Relaxed crystal structures

Eu2SiO4 (Pnma), relaxed in r2SCAN:
{"group": "Pnma", "cell": {"a": 7.063, "b": 5.543, "c": 9.822}, "sites": [["Eu", "4c", 0.0073, 0.25, 0.1965], ["Eu", "4c", 0.3462, 0.25, 0.927], ["Si", "4c", 0.278, 0.25, 0.5779], ["O", "4c", 0.0072, 0.25, 0.9226], ["O", "4c", 0.1901, 0.25, 0.4225], ["O", "8d", 0.1931, 0.0092, 0.6506]]}

K2MnO4 (Pnma), relaxed in r2SCAN:
{"group": "Pnma", "cell": {"a": 7.625, "b": 5.813, "c": 10.318}, "sites": [["K", "4c", 0.0143, 0.25, 0.1965], ["K", "4c", 0.3375, 0.25, 0.9136], ["Mn", "4c", 0.2706, 0.25, 0.5786], ["O", "4c", 0.203, 0.25, 0.4273], ["O", "4c", 0.4846, 0.25, 0.5813], ["O", "8d", 0.1922, 0.022, 0.6515]]}

Rb2MnO4 (Pnma), relaxed in r2SCAN:
{"group": "Pnma", "cell": {"a": 7.994, "b": 6.023, "c": 10.662}, "sites": [["Rb", "4c", 0.0163, 0.25, 0.1951], ["Rb", "4c", 0.3337, 0.25, 0.9098], ["Mn", "4c", 0.2661, 0.25, 0.5793], ["O", "4c", 0.2065, 0.25, 0.4318], ["O", "4c", 0.4704, 0.25, 0.5849], ["O", "8d", 0.1904, 0.0295, 0.6491]]}

Rb2CrO4 (Pnma), relaxed in r2SCAN:
{"group": "Pnma", "cell": {"a": 8.006, "b": 6.042, "c": 10.716}, "sites": [["Rb", "4c", 0.0161, 0.25, 0.1964], ["Rb", "4c", 0.3327, 0.25, 0.9105], ["Cr", "4c", 0.2666, 0.25, 0.5785], ["O", "4c", 0.2053, 0.25, 0.4319], ["O", "4c", 0.471, 0.25, 0.5863], ["O", "8d", 0.1927, 0.0279, 0.6475]]}
